Relaxed surfaces of Ca7C3N6F8 (P21/m)

Miller indices refer to the conventional cell with roughly a = 32.8 Å, b = 3.8 Å, c = 5.5 Å, beta = 94.3°. A slab's termination, or an adsorbate's site, needn't be the most stable one. Unless it was free, the lattice is the bulk crystal's, which may come from another functional.

A (100) slab (6 C, 14 Ca, 16 F and 12 N atoms), relaxed in r2SCAN with the first 33 atoms held:
48
Lattice="3.7477 0 0 0 5.4656 0 0 0 45.8074" pbc="T T F"
N 0.937 3.72 13.243
C 0.937 4.882 13.642
Ca 2.811 2.154 13.656
N 0.937 0.578 14.043
N 2.811 2.335 16.122
Ca 0.937 0.741 16.495
C 2.811 3.496 16.527
N 2.811 4.657 16.929
N 0.937 0.941 18.956
C 0.937 2.138 19.226
Ca 2.811 4.894 19.413
N 0.937 3.321 19.544
F 2.811 4.294 21.722
F 2.811 1.549 21.82
Ca 0.937 2.86 21.931
Ca 2.811 0.16 23.707
F 0.937 1.514 23.804
F 0.937 4.236 23.755
F 2.811 1.51 25.708
Ca 0.937 2.887 25.729
F 2.811 4.273 25.692
Ca 2.811 0.156 27.641
F 0.937 1.537 27.659
F 0.937 4.239 27.656
F 2.811 1.505 29.594
Ca 0.937 2.886 29.612
F 2.811 4.268 29.598
Ca 2.811 0.154 31.524
F 0.937 1.532 31.545
F 0.937 4.234 31.561
F 2.811 1.528 33.449
Ca 0.937 2.881 33.546
F 2.811 4.271 33.498
N 0.937 1.059 7.729
C 0.937 2.252 7.983
Ca 2.811 5.046 8.044
N 0.937 3.459 8.263
N 2.811 5.084 10.451
C 2.811 0.789 10.825
Ca 0.937 3.513 10.775
N 2.811 1.959 11.194
Ca 2.811 0.158 35.39
F 0.937 1.542 35.458
F 0.937 4.232 35.471
Ca 0.937 2.904 37.478
N 2.811 1.398 37.828
N 2.811 4.416 37.831
C 2.811 0.174 37.921

A (100) slab (6 C, 14 Ca, 16 F and 12 N atoms), relaxed in r2SCAN:
48
Lattice="3.7477 0 0 0 5.4656 0 0 0 45.7879" pbc="T T F"
N 0.937 0.995 7.749
C 0.937 2.189 7.997
Ca 2.811 4.987 8.074
N 0.937 3.398 8.273
N 2.811 5.009 10.487
Ca 0.937 3.413 10.776
C 2.811 0.713 10.863
N 2.811 1.884 11.229
N 0.937 3.629 13.243
C 0.937 4.829 13.503
Ca 2.811 2.128 13.719
N 0.937 0.546 13.82
F 2.811 1.45 16.012
F 2.811 4.163 16.068
Ca 0.937 0.021 16.194
F 0.937 1.395 18.028
Ca 2.811 2.785 17.978
F 0.937 4.14 18.066
Ca 0.937 0.05 19.996
F 2.811 1.435 19.962
F 2.811 4.138 19.974
F 0.937 1.403 21.923
Ca 2.811 2.785 21.909
F 0.937 4.166 21.926
Ca 0.937 0.051 23.879
F 2.811 1.433 23.865
F 2.811 4.136 23.862
F 0.937 1.4 25.826
Ca 2.811 2.786 25.792
F 0.937 4.163 25.814
F 2.811 4.161 27.722
Ca 0.937 0.05 27.81
F 2.811 1.441 27.76
Ca 2.811 2.814 29.594
F 0.937 4.138 29.72
F 0.937 1.386 29.776
N 2.811 2.289 31.968
Ca 0.937 0.708 32.069
C 2.811 3.472 32.285
N 2.811 4.672 32.545
N 0.937 0.952 34.559
C 0.937 2.122 34.925
Ca 2.811 4.889 35.012
N 0.937 3.293 35.301
N 2.811 4.904 37.515
Ca 0.937 3.315 37.714
C 2.811 0.646 37.791
N 2.811 1.84 38.038

A (11-1) slab (24 C, 56 Ca, 64 F and 48 N atoms), relaxed in r2SCAN:
192
Lattice="6.6271 0 0 2.3387 32.8536 0 0 0 28.0127" pbc="T T F"
N 0.211 1.554 7.852
F 2.788 23.096 8.244
C 1.275 1.888 8.304
F 6.239 21.302 8.308
Ca 4.705 2.035 8.448
F 6.306 17.495 8.428
F 2.964 19.42 8.357
F 3.003 15.609 8.515
N 4.741 4.336 8.636
F 6.311 13.681 8.618
F 2.961 11.812 8.73
N 6.824 25.465 8.728
N 2.38 2.251 8.784
F 6.235 9.923 8.856
Ca 2.452 4.695 9.046
C 5.775 4.838 9.041
N 2.623 7.108 8.971
Ca 4.021 21.412 9.066
Ca 7.353 23.141 9.064
Ca 4.096 17.566 9.236
Ca 7.387 19.426 9.171
Ca 7.42 15.638 9.326
C 7.821 25.88 9.289
Ca 4.104 13.78 9.431
Ca 4.563 25.725 9.407
N 6.819 5.335 9.471
C 3.66 7.409 9.54
Ca 7.4 11.811 9.52
N 4.737 28.11 9.621
Ca 7.07 7.817 9.651
Ca 4.079 10.076 9.683
F 5.092 23.386 9.815
N 2.225 26.244 9.877
F 1.895 17.571 10.041
F 5.188 19.476 9.963
F 1.833 21.324 9.958
N 4.686 7.791 10.111
F 5.22 15.683 10.127
C 5.721 28.637 10.106
F 1.904 13.778 10.221
Ca 2.482 28.672 10.2
F 5.203 11.916 10.348
F 1.83 9.822 10.425
N 2.593 31.04 10.408
N 6.722 29.171 10.611
N 4.78 1.185 10.709
C 3.608 31.577 10.812
Ca 6.963 31.576 10.879
Ca 2.405 1.714 11.215
N 4.633 32.118 11.248
C 5.738 1.713 11.274
N 2.613 4.22 11.419
F 4.107 21.444 11.428
F 7.411 23.476 11.371
F 7.412 19.527 11.526
F 4.117 17.635 11.588
F 7.439 15.748 11.673
N 6.69 2.245 11.834
F 7.44 11.951 11.838
F 4.129 13.847 11.775
N 4.653 25.616 11.785
Ca 6.883 4.731 11.9
C 3.592 4.731 11.96
N 7.113 7.203 12.004
F 4.12 10.01 11.981
Ca 5.221 23.301 12.148
Ca 1.904 21.533 12.222
Ca 5.222 19.562 12.292
Ca 2.279 25.705 12.318
Ca 1.918 17.692 12.386
C 5.636 26.003 12.403
N 4.571 5.239 12.498
Ca 5.241 15.777 12.477
N 2.572 28.204 12.541
C 1.495 7.494 12.64
Ca 4.805 7.728 12.56
Ca 1.931 13.906 12.564
Ca 5.252 11.941 12.68
Ca 1.904 10.164 12.759
F 2.998 23.47 12.915
F 6.35 21.505 13.009
N 6.64 26.32 13.032
F 3.026 19.629 13.093
C 3.536 28.718 13.101
Ca 6.872 28.765 13.093
N 2.487 7.866 13.249
F 6.343 17.712 13.186
N 7.067 31.221 13.244
F 3.039 15.824 13.269
F 3.042 12.027 13.436
F 6.363 13.906 13.354
F 6.353 10.043 13.537
N 2.61 1.342 13.698
N 4.499 29.238 13.661
Ca 4.704 31.722 13.709
C 8.042 31.743 13.782
C 3.581 1.865 14.231
Ca 0.293 1.886 14.304
N 2.387 32.266 14.315
N 0.497 4.37 14.352
F 5.27 23.565 14.476
F 1.955 21.581 14.577
F 1.957 17.784 14.744
F 5.26 19.702 14.658
N 4.557 2.387 14.769
F 5.281 15.896 14.826
N 2.509 25.742 14.764
Ca 4.751 4.843 14.92
C 1.461 4.89 14.911
F 1.971 13.978 14.92
N 4.983 7.288 14.981
F 5.274 12.103 15.004
F 1.998 10.138 15.098
Ca 6.372 21.667 15.333
Ca 3.092 23.444 15.253
Ca 3.065 19.702 15.449
C 3.501 26.114 15.373
N 2.424 5.404 15.472
Ca 6.382 17.831 15.536
Ca 6.818 25.879 15.453
N 7.052 28.369 15.514
C 5.987 7.605 15.609
Ca 3.078 15.916 15.627
Ca 2.717 7.902 15.694
Ca 6.402 14.046 15.72
Ca 3.092 12.075 15.791
Ca 6.402 10.307 15.865
F 7.503 23.598 16.032
N 4.51 26.405 16.009
Ca 4.74 28.877 16.113
C 8.031 28.877 16.053
N 6.97 7.992 16.228
F 7.494 19.761 16.238
F 4.183 21.657 16.175
N 4.933 31.363 16.179
F 4.184 17.86 16.339
F 7.506 15.973 16.425
F 4.211 14.081 16.487
F 4.212 10.132 16.641
F 0.889 12.164 16.585
N 2.383 29.388 16.593
C 5.885 31.895 16.738
N 0.363 1.49 16.764
Ca 2.591 31.894 16.798
Ca 4.66 2.032 17.134
C 1.388 2.031 17.2
N 6.843 32.423 17.304
N 4.901 4.437 17.402
N 2.403 2.568 17.605
F 3.166 23.786 17.587
F 6.42 21.692 17.664
Ca 2.514 4.936 17.812
F 3.092 19.83 17.792
C 5.902 4.971 17.907
F 6.404 17.925 17.886
N 6.937 25.817 17.902
F 6.435 14.132 18.049
F 3.101 16.037 17.972
N 2.772 7.364 18.136
F 3.163 12.284 18.054
F 6.531 10.222 18.198
Ca 7.545 23.532 18.33
N 6.887 5.498 18.392
Ca 4.553 25.791 18.362
Ca 4.223 21.797 18.493
C 7.963 26.199 18.473
N 4.805 28.273 18.542
Ca 7.061 7.883 18.606
Ca 7.519 19.828 18.581
C 3.802 7.728 18.724
Ca 4.203 17.97 18.686
Ca 4.236 14.182 18.841
Ca 7.528 16.042 18.777
Ca 4.27 10.467 18.948
Ca 0.975 12.196 18.946
N 2.373 26.5 19.042
C 5.848 28.77 18.971
Ca 2.544 28.913 18.967
F 5.388 23.685 19.157
N 2.616 31.357 19.229
N 4.799 8.143 19.285
F 2.035 21.796 19.283
F 5.312 19.927 19.395
N 6.882 29.271 19.376
F 1.994 17.999 19.498
F 5.318 16.113 19.585
Ca 6.918 31.573 19.565
F 5.384 12.306 19.705
F 2.032 14.188 19.656
C 3.721 31.72 19.709
F 2.208 10.512 19.768
N 4.785 32.054 20.16
